Relaxed structures from a DFT study of the Si-terminated fluorite NiSi2(111) / 4 atomic planes of bcc Ta(110) / Si-terminated fluorite NiSi2(111) junction

They can include metastable forms and reference structures, such as a clean host or a free molecule. Learned potentials proposed many of the starting structures, and made any amorphous part.

The stack (Ni42Si84Ta32), relaxed in r2SCAN under constraints:
158
Lattice="6.601 0 0 -3.3005 9.4634 0 0 0 48" pbc="T T F"
Si 5.883 0.444 6.5
Si 2.583 2.337 6.5
Si -0.718 4.229 6.5
Si 2.583 6.122 6.5
Si -0.718 8.015 6.5
Ni 3.688 0.444 7.282
Ni 0.387 2.337 7.282
Ni 3.688 4.229 7.282
Ni 0.387 6.122 7.282
Ni 3.688 8.015 7.282
Si 1.493 0.444 8.065
Si 4.793 2.337 8.065
Si 1.493 4.229 8.065
Si -1.808 6.122 8.065
Si 1.493 8.015 8.065
Si 3.695 0.444 9.616
Si 0.394 2.337 9.616
Si 3.695 4.229 9.616
Si 0.394 6.122 9.616
Si 3.695 8.015 9.616
Ni 1.5 0.444 10.398
Ni 4.8 2.337 10.398
Ni 1.5 4.229 10.398
Ni -1.801 6.122 10.398
Ni 1.5 8.015 10.398
Si 5.905 0.444 11.18
Si 2.605 2.337 11.18
Si -0.696 4.229 11.18
Si 2.605 6.122 11.18
Si -0.696 8.015 11.18
Si 1.5 0.431 12.713
Si 4.809 2.33 12.733
Si 1.486 4.267 12.736
Si -1.804 6.118 12.735
Si 1.518 8 12.768
Ni 2.558 2.369 13.412
Ni 5.964 0.429 13.512
Ni -0.707 4.221 13.49
Ni -0.715 7.995 13.49
Ni 2.633 6.131 13.565
Si 3.716 0.468 14.157
Si 0.399 6.114 14.343
Si 0.371 2.358 14.388
Si 3.718 4.191 14.353
Si 3.75 8.004 14.521
Si 2.518 2.309 15.68
Si 5.962 0.385 15.926
Si -0.73 4.25 15.921
Si 2.681 6.063 15.932
Si -0.619 8.092 15.868
Ni 3.779 0.585 16.32
Ni 3.65 4.058 16.623
Ni 0.493 6.077 16.577
Ni 0.353 2.384 16.677
Ni 3.752 7.982 16.914
Si 1.553 4.31 17.769
Ni 2.473 2.105 17.926
Si 5.011 2.177 17.87
Si -0.902 7.131 18.11
Si 1.837 7.225 18.087
Si 0.611 0.629 18.223
Si 3.846 5.525 18.297
Si 3.71 0.183 18.427
Ta 0.498 3.099 19.884
Ta 3.777 7.903 19.872
Ta 3.808 3.174 20.016
Ta 5.452 0.835 20.242
Ta -1.099 5.506 20.203
Ta 2.069 5.491 20.174
Ta 0.487 7.879 20.197
Ta 2.118 0.839 20.344
Ta 2.149 3.179 22.41
Ta 5.432 3.193 22.421
Ta 3.787 5.533 22.441
Ta 0.469 0.826 22.544
Ta 3.812 0.826 22.536
Ta 0.489 5.554 22.475
Ta -1.198 7.927 22.47
Ta 2.174 7.903 22.475
Ta 2.106 5.537 24.693
Ta -1.126 5.564 24.7
Ta 2.109 0.811 24.784
Ta 5.466 0.812 24.807
Ta 0.459 3.178 24.795
Ta 3.824 3.161 24.787
Ta 3.774 7.914 24.844
Ta 0.497 7.934 24.854
Ta 3.818 5.572 26.808
Ta 3.748 0.796 26.943
Ta 0.471 5.55 27.041
Ta 2.082 3.196 27.083
Ta 0.603 0.791 27.204
Ta -1.173 7.836 27.267
Ta 2.133 7.935 27.394
Ta 5.492 3.134 27.464
Si 2.472 5.226 28.779
Si -1.443 5.38 28.949
Si 5.344 0.894 28.982
Si 3.314 2.229 29.099
Ni -0.087 9.136 29.274
Si 0.713 6.875 29.408
Si 0.868 3.268 29.477
Si -2.516 8.817 29.478
Ni 5.234 3.179 30.326
Ni -1.297 7.075 30.545
Ni 1.855 1.311 30.619
Ni 2.004 8.728 30.572
Ni 1.807 5.106 30.818
Si -0.292 1.289 31.3
Si 3.023 3.25 31.343
Si -0.363 5.082 31.324
Si 3.102 6.908 31.339
Si -0.233 8.928 31.483
Si 5.207 3.19 32.717
Si -1.371 7.006 32.837
Si 1.953 8.842 32.842
Si 1.925 1.318 32.875
Si 1.913 5.112 33.004
Ni -0.286 1.315 33.671
Ni 3.055 3.185 33.708
Ni -0.326 5.085 33.701
Ni 3.064 7.008 33.742
Ni -0.252 8.879 33.749
Si 0.825 3.201 34.447
Si 4.148 1.311 34.486
Si 4.126 5.088 34.491
Si 0.836 6.976 34.466
Si -2.462 8.9 34.48
Si -0.269 1.31 36.028
Si 3.031 3.203 36.028
Si -0.269 5.095 36.028
Si 3.031 6.988 36.028
Si -0.269 8.881 36.028
Ni 4.137 1.31 36.81
Ni 0.836 3.203 36.81
Ni 4.137 5.095 36.81
Ni 0.836 6.988 36.81
Ni -2.464 8.881 36.81
Si 1.942 1.31 37.593
Si 5.242 3.203 37.593
Si 1.942 5.095 37.593
Si -1.359 6.988 37.593
Si 1.942 8.881 37.593
Si 4.144 1.31 39.143
Si 0.843 3.203 39.143
Si 4.144 5.095 39.143
Si 0.843 6.988 39.143
Si -2.457 8.881 39.143
Ni 1.949 1.31 39.926
Ni 5.249 3.203 39.926
Ni 1.949 5.095 39.926
Ni -1.352 6.988 39.926
Ni 1.949 8.881 39.926
Si -0.247 1.31 40.708
Si 3.054 3.203 40.708
Si -0.247 5.095 40.708
Si 3.054 6.988 40.708
Si -0.247 8.881 40.708

The stack (Ni42Si84Ta32), relaxed in r2SCAN under constraints:
158
Lattice="6.601 0 0 -3.3005 9.4634 0 0 0 48" pbc="T T F"
Si 5.883 0.444 6.5
Si 2.583 2.337 6.5
Si -0.718 4.229 6.5
Si 2.583 6.122 6.5
Si -0.718 8.015 6.5
Ni 3.688 0.444 7.282
Ni 0.387 2.337 7.282
Ni 3.688 4.229 7.282
Ni 0.387 6.122 7.282
Ni 3.688 8.015 7.282
Si 1.493 0.444 8.065
Si 4.793 2.337 8.065
Si 1.493 4.229 8.065
Si -1.808 6.122 8.065
Si 1.493 8.015 8.065
Si 3.695 0.444 9.616
Si 0.394 2.337 9.616
Si 3.695 4.229 9.616
Si 0.394 6.122 9.616
Si 3.695 8.015 9.616
Ni 1.5 0.444 10.398
Ni 4.8 2.337 10.398
Ni 1.5 4.229 10.398
Ni -1.801 6.122 10.398
Ni 1.5 8.015 10.398
Si 5.905 0.444 11.18
Si 2.605 2.337 11.18
Si -0.696 4.229 11.18
Si 2.605 6.122 11.18
Si -0.696 8.015 11.18
Si 1.488 0.444 12.722
Si 4.798 2.318 12.728
Si 1.5 4.241 12.743
Si -1.789 6.13 12.718
Si 1.512 8.017 12.761
Ni 5.923 0.44 13.537
Ni 2.588 2.338 13.46
Ni -0.727 4.209 13.466
Ni 2.663 6.133 13.507
Ni -0.719 8.033 13.499
Si 0.422 6.106 14.202
Si 3.712 0.436 14.334
Si 0.384 2.374 14.367
Si 3.708 4.211 14.371
Si 3.731 8.029 14.49
Si 2.57 2.288 15.727
Si 5.93 0.465 15.911
Si -0.764 4.309 15.87
Si 2.7 6.136 15.882
Si -0.687 7.97 15.866
Ni 0.53 6.114 16.387
Ni 3.781 0.443 16.589
Ni 0.334 2.49 16.639
Ni 3.635 4.14 16.663
Ni 3.705 8.037 16.882
Si 4.853 2.399 17.729
Si 1.471 7.956 17.729
Si 1.616 4.341 17.787
Ni 2.423 2.077 17.939
Si -0.981 8.997 18.111
Si 0.29 0.868 18.236
Si 3.786 5.849 18.247
Si -0.136 6.003 18.424
Ta 3.444 8.091 19.745
Ta 0.203 3.291 19.809
Ta 3.512 3.384 19.938
Ta 5.03 0.971 20.01
Ta 0.255 8.032 20.125
Ta 1.868 5.674 20.154
Ta 1.889 0.963 20.277
Ta -1.486 5.652 20.393
Ta 0.173 0.946 22.439
Ta 3.538 0.945 22.445
Ta 1.853 3.274 22.355
Ta 5.163 3.303 22.359
Ta -1.487 8.07 22.419
Ta 1.884 8.056 22.41
Ta 0.242 5.686 22.477
Ta 3.456 5.655 22.475
Ta 1.824 0.935 24.713
Ta 5.189 0.934 24.719
Ta 0.178 3.288 24.747
Ta 3.549 3.273 24.738
Ta -1.394 5.689 24.682
Ta 1.82 5.657 24.68
Ta 3.5 8.041 24.799
Ta 0.209 8.07 24.803
Ta 3.548 5.692 26.765
Ta 3.473 0.918 26.88
Ta 1.807 3.312 27.033
Ta 0.194 5.67 27.004
Ta 0.332 0.909 27.148
Ta -1.45 7.96 27.219
Ta 1.858 8.053 27.348
Ta 5.219 3.253 27.412
Si 2.198 5.341 28.734
Si 5.072 1.012 28.921
Si -1.724 5.495 28.911
Si 3.043 2.347 29.046
Ni -0.361 9.266 29.219
Si 0.591 3.388 29.429
Si 0.446 7.003 29.371
Si -2.791 8.945 29.428
Ni 4.958 3.306 30.275
Ni -1.573 7.204 30.494
Ni 1.728 8.854 30.519
Ni 1.581 1.438 30.568
Ni 1.532 5.23 30.77
Si 6.034 1.416 31.246
Si 2.749 3.374 31.292
Si -0.638 5.208 31.275
Si 2.826 7.035 31.287
Si -0.508 9.055 31.431
Si 4.933 3.315 32.667
Si 1.651 1.445 32.824
Si -1.646 7.132 32.787
Si 1.678 8.969 32.79
Si 1.64 5.237 32.955
Ni 6.041 1.441 33.62
Ni 2.781 3.31 33.658
Ni -0.601 5.211 33.65
Ni 2.79 7.135 33.691
Ni -0.526 9.005 33.697
Si 3.874 1.437 34.436
Si 0.55 3.327 34.396
Si 3.851 5.213 34.439
Si 0.562 7.102 34.415
Si -2.736 9.026 34.429
Si 6.058 1.436 35.977
Si 2.758 3.329 35.977
Si -0.543 5.221 35.977
Si 2.758 7.114 35.977
Si -0.543 9.007 35.977
Ni 3.863 1.436 36.76
Ni 0.563 3.329 36.76
Ni 3.863 5.221 36.76
Ni 0.563 7.114 36.76
Ni -2.738 9.007 36.76
Si 1.668 1.436 37.542
Si 4.968 3.329 37.542
Si 1.668 5.221 37.542
Si -1.632 7.114 37.542
Si 1.668 9.007 37.542
Si 3.87 1.436 39.093
Si 0.57 3.329 39.093
Si 3.87 5.221 39.093
Si 0.57 7.114 39.093
Si -2.731 9.007 39.093
Ni 1.675 1.436 39.875
Ni 4.975 3.329 39.875
Ni 1.675 5.221 39.875
Ni -1.626 7.114 39.875
Ni 1.675 9.007 39.875
Si 6.081 1.436 40.657
Si 2.78 3.329 40.657
Si -0.52 5.221 40.657
Si 2.78 7.114 40.657
Si -0.52 9.007 40.657

The stack (Ni42Si84Ta32), relaxed in r2SCAN under constraints:
158
Lattice="6.601 0 0 -3.3005 9.4634 0 0 0 48" pbc="T T F"
Si 5.883 0.444 6.5
Si 2.583 2.337 6.5
Si -0.718 4.229 6.5
Si 2.583 6.122 6.5
Si -0.718 8.015 6.5
Ni 3.688 0.444 7.282
Ni 0.387 2.337 7.282
Ni 3.688 4.229 7.282
Ni 0.387 6.122 7.282
Ni 3.688 8.015 7.282
Si 1.493 0.444 8.065
Si 4.793 2.337 8.065
Si 1.493 4.229 8.065
Si -1.808 6.122 8.065
Si 1.493 8.015 8.065
Si 3.695 0.444 9.616
Si 0.394 2.337 9.616
Si 3.695 4.229 9.616
Si 0.394 6.122 9.616
Si 3.695 8.015 9.616
Ni 1.5 0.444 10.398
Ni 4.8 2.337 10.398
Ni 1.5 4.229 10.398
Ni -1.801 6.122 10.398
Ni 1.5 8.015 10.398
Si 5.905 0.444 11.18
Si 2.605 2.337 11.18
Si -0.696 4.229 11.18
Si 2.605 6.122 11.18
Si -0.696 8.015 11.18
Si 1.488 0.443 12.721
Si 4.797 2.318 12.728
Si 1.499 4.242 12.743
Si -1.79 6.13 12.719
Si 1.51 8.017 12.761
Ni 5.923 0.44 13.536
Ni 2.587 2.338 13.46
Ni -0.728 4.209 13.468
Ni 2.661 6.134 13.506
Ni -0.72 8.032 13.501
Si 0.422 6.106 14.205
Si 3.711 0.435 14.334
Si 0.384 2.374 14.366
Si 3.706 4.212 14.37
Si 3.729 8.027 14.49
Si 2.57 2.288 15.726
Si 5.929 0.465 15.904
Si -0.767 4.308 15.872
Si 2.696 6.135 15.882
Si -0.689 7.968 15.869
Ni 0.526 6.112 16.392
Ni 3.783 0.441 16.59
Ni 0.336 2.49 16.637
Ni 3.629 4.141 16.662
Ni 3.699 8.037 16.882
Si 4.852 2.405 17.72
Si 1.463 7.953 17.738
Si 1.609 4.335 17.789
Ni 2.427 2.073 17.937
Si -0.977 8.99 18.112
Si 0.288 0.853 18.221
Si 3.775 5.841 18.256
Si -0.153 6.002 18.426
Ta 0.186 3.278 19.812
Ta 3.429 8.083 19.75
Ta 3.502 3.381 19.943
Ta 5.008 0.956 19.978
Ta 0.237 8.019 20.138
Ta 1.848 5.671 20.151
Ta 1.867 0.953 20.266
Ta -1.496 5.649 20.401
Ta 1.825 3.284 22.329
Ta 5.144 3.291 22.323
Ta 0.152 0.942 22.403
Ta 3.524 0.927 22.424
Ta -1.5 8.045 22.445
Ta 1.872 8.052 22.4
Ta 3.438 5.646 22.507
Ta 0.234 5.69 22.499
Ta 0.236 3.33 24.633
Ta 3.44 3.287 24.64
Ta 1.802 0.924 24.739
Ta 5.174 0.931 24.695
Ta 0.15 8.05 24.715
Ta 3.522 8.034 24.736
Ta -1.47 5.685 24.816
Ta 1.849 5.693 24.81
Ta 5.17 3.327 26.738
Ta 1.807 8.023 26.873
Ta 3.437 0.957 27.002
Ta 1.826 3.306 26.988
Ta 0.172 5.596 27.196
Ta -1.334 8.021 27.161
Ta 3.488 5.698 27.327
Ta 0.245 0.894 27.389
Si 3.827 2.975 28.714
Si -0.101 3.136 28.883
Si 3.386 8.123 28.918
Si 1.35 9.45 29.027
Ni 1.247 6.903 29.202
Si 2.211 1.023 29.401
Si 2.065 4.642 29.35
Si -1.178 6.571 29.419
Ni -0.025 0.939 30.257
Ni 0.045 4.835 30.478
Ni 3.338 6.486 30.501
Ni -0.109 8.535 30.55
Ni 3.148 2.864 30.747
Si -2.255 8.511 31.235
Si 4.363 1.008 31.271
Si 0.978 2.841 31.257
Si 4.441 4.668 31.267
Si 1.104 6.688 31.414
Si -0.055 0.949 32.649
Si -0.032 4.764 32.769
Si 3.29 6.602 32.773
Si -0.037 8.541 32.805
Si 3.251 2.87 32.934
Ni 4.393 0.943 33.638
Ni 1.012 2.842 33.633
Ni -2.249 8.536 33.604
Ni 4.402 4.767 33.672
Ni 1.086 6.638 33.679
Si 2.163 0.959 34.379
Si 5.464 2.846 34.421
Si 2.175 4.734 34.397
Si -1.123 6.658 34.411
Si 2.185 8.533 34.418
Si 4.37 0.961 35.959
Si 1.069 2.854 35.959
Si 4.37 4.746 35.959
Si 1.069 6.639 35.959
Si -2.231 8.532 35.959
Ni 2.174 0.961 36.741
Ni 5.475 2.854 36.741
Ni 2.174 4.746 36.741
Ni -1.126 6.639 36.741
Ni 2.174 8.532 36.741
Si -0.021 0.961 37.524
Si 3.28 2.854 37.524
Si -0.021 4.746 37.524
Si 3.28 6.639 37.524
Si -0.021 8.532 37.524
Si 2.181 0.961 39.075
Si 5.482 2.854 39.075
Si 2.181 4.746 39.075
Si -1.119 6.639 39.075
Si 2.181 8.532 39.075
Ni -0.014 0.961 39.857
Ni 3.287 2.854 39.857
Ni -0.014 4.746 39.857
Ni 3.287 6.639 39.857
Ni -0.014 8.532 39.857
Si 4.392 0.961 40.639
Si 1.092 2.854 40.639
Si 4.392 4.746 40.639
Si 1.091 6.639 40.639
Si -2.209 8.532 40.639

The stack (Ni41Si82Ta32), relaxed in r2SCAN under constraints:
155
Lattice="6.601 0 0 -3.3005 9.4634 0 0 0 48" pbc="T T F"
Si 2.15 0 6.5
Si 5.45 1.893 6.5
Si 2.15 3.785 6.5
Si -1.151 5.678 6.5
Si 2.15 7.571 6.5
Ni 6.556 0 7.282
Ni 3.255 1.893 7.282
Ni -0.045 3.785 7.282
Ni 3.255 5.678 7.282
Ni -0.045 7.571 7.282
Si 4.361 0 8.065
Si 1.06 1.893 8.065
Si 4.361 3.785 8.065
Si 1.06 5.678 8.065
Si -2.24 7.571 8.065
Si 6.563 0 9.616
Si 3.262 1.893 9.616
Si -0.038 3.785 9.616
Si 3.262 5.678 9.616
Si -0.038 7.571 9.616
Ni 4.367 0 10.398
Ni 1.067 1.893 10.398
Ni 4.367 3.785 10.398
Ni 1.067 5.678 10.398
Ni -2.233 7.571 10.398
Si 2.172 0 11.18
Si 5.473 1.893 11.18
Si 2.172 3.785 11.18
Si -1.128 5.678 11.18
Si 2.172 7.571 11.18
Si 1.067 1.905 12.743
Si 4.378 3.793 12.718
Si -2.244 7.57 12.722
Si 1.065 9.444 12.728
Si 1.078 5.68 12.761
Ni 2.156 0.001 13.46
Ni 5.44 1.872 13.467
Ni 2.229 3.796 13.507
Ni -1.151 5.695 13.501
Ni 2.189 7.566 13.536
Si -0.01 3.768 14.206
Si -0.022 7.562 14.335
Si 6.552 0.038 14.365
Si 3.274 1.876 14.372
Si 3.297 5.691 14.49
Si -1.163 9.416 15.725
Si 5.401 1.972 15.872
Si 2.264 3.8 15.884
Si -1.119 5.631 15.865
Si 2.197 7.591 15.906
Ni 0.094 3.775 16.393
Ni 6.503 0.152 16.635
Ni 0.051 7.569 16.592
Ni 3.197 1.808 16.665
Ni 3.27 5.7 16.881
Si 4.42 0.071 17.719
Si 1.035 5.61 17.73
Si 1.186 2.004 17.8
Ni -1.308 9.206 17.935
Si -1.415 6.65 18.107
Si 3.159 7.987 18.224
Si 3.345 3.503 18.266
Si -0.573 3.65 18.433
Ta 3.005 5.75 19.74
Ta -0.24 0.946 19.81
Ta 3.07 1.052 19.936
Ta 1.283 8.095 19.982
Ta -0.184 5.685 20.122
Ta 1.427 3.337 20.167
Ta -1.848 8.089 20.263
Ta 4.682 3.305 20.408
Ta 1.391 0.951 22.35
Ta 4.721 0.973 22.372
Ta -1.933 5.711 22.405
Ta 1.436 5.714 22.406
Ta -0.211 8.074 22.41
Ta 3.022 8.079 22.384
Ta -0.204 3.342 22.52
Ta 3.013 3.312 22.518
Ta -1.942 8.069 24.636
Ta -0.244 0.978 24.746
Ta 3.062 0.961 24.721
Ta -0.245 5.707 24.732
Ta 1.457 8.077 24.655
Ta 1.402 3.328 24.775
Ta 4.706 3.336 24.778
Ta 3.053 5.699 24.758
Ta -0.322 8.068 26.77
Ta 3.17 8.069 27.032
Ta 4.673 0.835 27.144
Ta 1.485 0.999 27.051
Ta -0.257 3.236 27.061
Ta 3.051 3.438 27.054
Ta -1.819 5.678 27.054
Ta 1.373 5.835 27.148
Si 0.001 0.531 29.049
Si 3.3 6.148 29.051
Si 0.401 8.073 29.137
Si 3.553 2.203 29.167
Si 0.251 4.474 29.17
Ni -1.981 8.069 29.63
Ni 1.281 2.399 29.747
Ni 4.582 4.276 29.747
Ni 4.625 0.486 30.098
Ni 1.323 6.191 30.098
Si 2.371 0.471 30.605
Si -0.93 6.204 30.605
Si 5.725 2.427 30.654
Si 2.424 4.247 30.652
Si 2.484 8.069 30.695
Si 1.317 2.381 32.125
Si 4.617 4.294 32.125
Si -1.978 8.069 32.101
Si 4.629 0.505 32.314
Si 1.329 6.172 32.314
Ni 2.392 0.488 32.974
Ni 5.745 2.432 32.997
Ni 2.444 4.244 32.996
Ni -0.908 6.187 32.974
Ni 2.472 8.07 33.03
Si 0.232 0.518 33.793
Si 3.537 2.376 33.777
Si 0.236 4.299 33.777
Si 3.533 6.157 33.793
Si 0.232 8.069 33.761
Si 2.435 0.5 35.328
Si 5.736 2.392 35.328
Si 2.435 4.285 35.328
Si -0.865 6.178 35.328
Si 2.435 8.07 35.328
Ni 0.24 0.5 36.11
Ni 3.54 2.392 36.11
Ni 0.24 4.285 36.11
Ni 3.54 6.178 36.11
Ni 0.24 8.07 36.11
Si 4.646 0.5 36.893
Si 1.345 2.392 36.893
Si 4.646 4.285 36.893
Si 1.345 6.178 36.893
Si -1.955 8.07 36.893
Si 0.247 0.5 38.444
Si 3.547 2.392 38.444
Si 0.247 4.285 38.444
Si 3.547 6.178 38.444
Si 0.247 8.07 38.444
Ni 4.653 0.5 39.226
Ni 1.352 2.392 39.226
Ni 4.653 4.285 39.226
Ni 1.352 6.178 39.226
Ni -1.948 8.07 39.226
Si 2.458 0.5 40.008
Si 5.758 2.392 40.008
Si 2.458 4.285 40.008
Si -0.843 6.178 40.008
Si 2.458 8.07 40.008

The stack (Ni41Si82Ta32), relaxed in r2SCAN under constraints:
155
Lattice="6.601 0 0 -3.3005 9.4634 0 0 0 48" pbc="T T F"
Si 2.15 0 6.5
Si 5.45 1.893 6.5
Si 2.15 3.785 6.5
Si -1.151 5.678 6.5
Si 2.15 7.571 6.5
Ni 6.556 0 7.282
Ni 3.255 1.893 7.282
Ni -0.045 3.785 7.282
Ni 3.255 5.678 7.282
Ni -0.045 7.571 7.282
Si 4.361 0 8.065
Si 1.06 1.893 8.065
Si 4.361 3.785 8.065
Si 1.06 5.678 8.065
Si -2.24 7.571 8.065
Si 6.563 0 9.616
Si 3.262 1.893 9.616
Si -0.038 3.785 9.616
Si 3.262 5.678 9.616
Si -0.038 7.571 9.616
Ni 4.367 0 10.398
Ni 1.067 1.893 10.398
Ni 4.367 3.785 10.398
Ni 1.067 5.678 10.398
Ni -2.233 7.571 10.398
Si 2.172 0 11.18
Si 5.473 1.893 11.18
Si 2.172 3.785 11.18
Si -1.128 5.678 11.18
Si 2.172 7.571 11.18
Si 1.068 1.915 12.739
Si 4.381 3.801 12.714
Si -2.241 7.571 12.728
Si 1.061 9.441 12.729
Si 1.083 5.683 12.765
Ni 2.158 0.016 13.456
Ni 5.429 1.871 13.455
Ni 2.242 3.806 13.505
Ni -1.149 5.703 13.505
Ni 2.195 7.563 13.539
Si -0.005 3.772 14.179
Si 6.552 0.042 14.345
Si -0.023 7.571 14.323
Si 3.264 1.893 14.389
Si 3.312 5.692 14.52
Si -1.172 9.438 15.724
Si 5.352 1.937 15.853
Si 2.24 3.831 15.91
Si -1.095 5.596 15.906
Si 2.209 7.614 15.905
Ni 0.061 3.666 16.342
Ni 6.489 0.153 16.614
Ni 0.048 7.625 16.562
Ni 3.192 1.83 16.692
Ni 3.261 5.734 16.921
Si 4.426 0.1 17.755
Si 1.182 2.11 17.812
Ni -1.31 9.299 17.936
Si 1.253 6.291 18.044
Si -1.367 6.715 18.124
Si 3.399 3.584 18.249
Si 3.223 8.097 18.283
Si -0.501 3.889 18.401
Ta 3.143 5.822 19.847
Ta -0.166 1.042 19.877
Ta 3.134 1.14 19.949
Ta 1.389 8.201 20.092
Ta 1.474 3.437 20.173
Ta -0.14 5.793 20.19
Ta -1.783 8.19 20.294
Ta 4.76 3.377 20.383
Ta 1.48 1.043 22.415
Ta 4.792 1.061 22.42
Ta -1.849 5.796 22.441
Ta 1.525 5.803 22.434
Ta -0.121 3.409 22.51
Ta 3.098 3.394 22.517
Ta -0.141 8.175 22.488
Ta 3.112 8.183 22.47
Ta -0.12 5.795 24.7
Ta 3.095 5.793 24.727
Ta 3.143 1.048 24.785
Ta -0.152 1.06 24.775
Ta 1.496 3.41 24.805
Ta 4.79 3.415 24.776
Ta -1.82 8.167 24.756
Ta 1.499 8.174 24.77
Ta -1.725 5.797 26.838
Ta 4.817 0.96 27.098
Ta 1.51 1.154 27.11
Ta -0.23 3.393 27.08
Ta 1.385 5.783 27.09
Ta -0.227 8.191 27.073
Ta 3.19 3.545 27.186
Ta 3.176 8.03 27.164
Si 1.248 3.825 29.085
Si 1.231 7.682 29.09
Si 4.274 2.154 29.214
Si 4.138 5.726 29.189
Si -2.313 9.35 29.202
Ni -0.077 5.747 29.672
Ni 3.255 0.081 29.784
Ni -0.045 1.959 29.779
Ni 3.214 3.867 30.15
Ni 3.216 7.625 30.124
Si -1.131 3.883 30.649
Si -1.133 7.615 30.642
Si 5.417 0.108 30.686
Si 2.111 1.928 30.696
Si 2.055 5.751 30.737
Si -0.084 5.75 32.14
Si 3.221 0.061 32.164
Si -0.079 1.974 32.162
Si 3.211 7.646 32.344
Si 3.21 3.852 32.362
Ni 5.395 0.11 33.03
Ni 2.093 1.923 33.037
Ni -1.153 3.867 33.015
Ni -1.155 7.631 33.011
Ni 2.068 5.752 33.071
Si 1.001 0.055 33.815
Si 4.303 1.978 33.815
Si 1.007 3.839 33.833
Si 4.307 5.751 33.8
Si 1.006 7.663 33.831
Si 5.405 0.071 35.367
Si 2.105 1.964 35.367
Si -1.196 3.857 35.367
Si 2.105 5.749 35.367
Si -1.196 7.642 35.367
Ni 1 0.071 36.149
Ni 4.3 1.964 36.149
Ni 1 3.857 36.149
Ni 4.3 5.749 36.149
Ni 1 7.642 36.149
Si 3.195 0.071 36.931
Si -0.106 1.964 36.931
Si 3.195 3.857 36.931
Si -0.106 5.749 36.931
Si 3.195 7.642 36.931
Si 0.993 0.071 38.482
Si 4.293 1.964 38.482
Si 0.993 3.857 38.482
Si 4.293 5.749 38.482
Si 0.993 7.642 38.482
Ni 3.188 0.071 39.264
Ni -0.113 1.964 39.264
Ni 3.188 3.857 39.264
Ni -0.113 5.749 39.264
Ni 3.188 7.642 39.264
Si 5.383 0.071 40.047
Si 2.082 1.964 40.047
Si -1.218 3.857 40.047
Si 2.082 5.749 40.047
Si -1.218 7.642 40.047
